Relaxed structures: Fm-3m Au(110) on Cmcm BaPdS2(110)

6 cells of Au(110) on 2 of BaPdS2(110), with [1-10] along [001]; the film is strained by +2.5% and −3.6% in the plane and +0.6% along its normal. The learned potential PET-MAD placed the film on the substrate, for up to three pairs of terminations. DFT then relaxed up to 6 Å on each side of the interface, with the rest of the substrate held and the rest of the film rigid, and the same atoms of each slab alone.

The interface (Au48Ba16Pd16S32), relaxed in r2SCAN+rVV10:
112
Lattice="5.6048 0 0 0 12.6375 0 0 0 48" pbc="T T F"
S 4.204 4.353 7.339
S 4.204 10.671 7.339
Ba 4.206 1.13 7.549
Ba 4.206 7.449 7.549
S 1.404 6.271 8.37
S 1.404 12.589 8.37
Pd 0.011 4.503 9.216
Pd 2.798 4.508 9.22
Pd 0.011 10.822 9.216
Pd 2.798 10.827 9.22
S 4.206 2.796 10.088
S 4.206 9.114 10.088
S 1.402 4.587 11.168
S 1.402 10.906 11.168
Ba 1.404 1.384 11.271
Ba 1.404 7.703 11.271
Ba 4.204 4.122 12.976
Ba 4.204 10.44 12.976
S 4.204 0.945 13.066
S 4.204 7.264 13.066
S 1.401 2.681 14.169
S 1.401 8.999 14.169
Pd 0 0.95 14.975
Pd 2.802 0.95 14.975
Pd 0 7.269 14.975
Pd 2.802 7.269 14.975
S 4.204 5.538 15.782
S 4.204 11.857 15.782
S 1.401 0.955 16.885
S 1.401 7.274 16.885
Ba 1.401 4.097 16.975
Ba 1.401 10.416 16.975
Ba 4.204 0.487 18.696
Ba 4.204 6.806 18.696
S 4.204 3.629 18.786
S 4.204 9.948 18.786
S 1.401 5.365 19.889
S 1.401 11.684 19.889
Pd 0 3.634 20.695
Pd 2.802 3.634 20.695
Pd 0 9.953 20.695
Pd 2.802 9.953 20.695
S 4.204 1.904 21.502
S 4.204 8.223 21.502
S 1.401 3.639 22.605
S 1.401 9.958 22.605
Ba 1.401 0.463 22.695
Ba 1.401 6.782 22.695
Ba 4.201 3.202 24.406
Ba 4.201 9.505 24.405
S 4.2 6.346 24.459
S 4.201 12.598 24.648
S 1.398 1.732 25.523
S 1.397 8.225 25.538
Pd 2.814 6.514 26.416
Pd 5.583 6.515 26.416
Pd 2.81 0.145 26.599
Pd 5.591 0.144 26.599
S 4.198 4.781 27.265
S 4.2 11.257 27.742
Ba 1.395 3.581 27.944
Ba 1.396 9.77 28.187
S 1.397 6.602 28.271
S 1.399 0.464 28.405
Au 4.206 11.688 30.277
Au 4.217 3.43 30.629
Au 1.41 7.514 30.573
Au 4.212 7.595 30.584
Au 1.403 11.948 30.564
Au 1.417 3.39 30.914
Au 0.02 9.718 31.774
Au 2.793 9.718 31.774
Au 2.855 1.269 31.923
Au 5.573 1.275 31.929
Au 2.832 5.523 31.995
Au 5.596 5.521 31.996
Au 4.208 11.764 33.242
Au 1.404 7.675 33.412
Au 1.405 11.795 33.366
Au 4.2 3.39 33.507
Au 4.207 7.672 33.451
Au 1.398 3.382 33.63
Au 2.812 1.223 34.861
Au 5.591 1.222 34.862
Au 2.803 5.551 34.886
Au 5.598 5.551 34.887
Au 2.807 9.758 34.851
Au 5.601 9.759 34.851
Au 1.398 3.405 36.342
Au 4.2 3.405 36.342
Au 1.398 7.617 36.342
Au 4.2 7.617 36.342
Au 1.398 11.83 36.342
Au 4.2 11.83 36.342
Au 2.8 1.296 37.755
Au 5.603 1.296 37.755
Au 2.8 5.509 37.755
Au 5.603 5.509 37.755
Au 2.8 9.721 37.755
Au 5.603 9.721 37.755
Au 1.399 3.4 39.353
Au 4.201 3.4 39.353
Au 1.399 7.612 39.353
Au 4.201 7.612 39.353
Au 1.399 11.825 39.353
Au 4.201 11.825 39.353
Au 0 1.294 40.615
Au 2.802 1.294 40.615
Au 0 5.506 40.615
Au 2.802 5.506 40.615
Au 0 9.719 40.615
Au 2.802 9.719 40.615

The strained slab of Fm-3m Au(110) alone (Au48), relaxed in r2SCAN+rVV10:
48
Lattice="5.6048 0 0 0 12.6375 0 0 0 24" pbc="T T F"
Au 1.403 3.429 7.039
Au 4.205 3.428 7.04
Au 1.403 7.641 7.039
Au 4.205 7.641 7.039
Au 1.403 11.853 7.038
Au 4.205 11.853 7.039
Au 0 1.322 8.291
Au 2.803 1.322 8.291
Au 0 5.535 8.291
Au 2.803 5.535 8.291
Au 0 9.747 8.291
Au 2.803 9.747 8.291
Au 1.394 3.429 9.869
Au 4.196 3.429 9.87
Au 1.394 7.642 9.869
Au 4.196 7.642 9.869
Au 1.394 11.855 9.868
Au 4.196 11.854 9.869
Au 2.792 1.323 11.27
Au 5.595 1.323 11.27
Au 2.792 5.536 11.27
Au 5.595 5.536 11.27
Au 2.792 9.749 11.27
Au 5.595 9.749 11.27
Au 1.388 3.43 12.753
Au 4.19 3.43 12.753
Au 1.388 7.642 12.753
Au 4.19 7.642 12.753
Au 1.388 11.855 12.753
Au 4.19 11.855 12.753
Au 2.79 1.321 14.166
Au 5.592 1.321 14.166
Au 2.79 5.533 14.166
Au 5.592 5.533 14.166
Au 2.79 9.746 14.166
Au 5.592 9.746 14.166
Au 1.389 3.424 15.764
Au 4.191 3.424 15.764
Au 1.389 7.637 15.764
Au 4.191 7.637 15.764
Au 1.389 11.849 15.764
Au 4.191 11.849 15.764
Au 2.792 1.318 17.026
Au 5.595 1.318 17.026
Au 2.792 5.531 17.026
Au 5.595 5.531 17.026
Au 2.792 9.743 17.026
Au 5.595 9.743 17.026
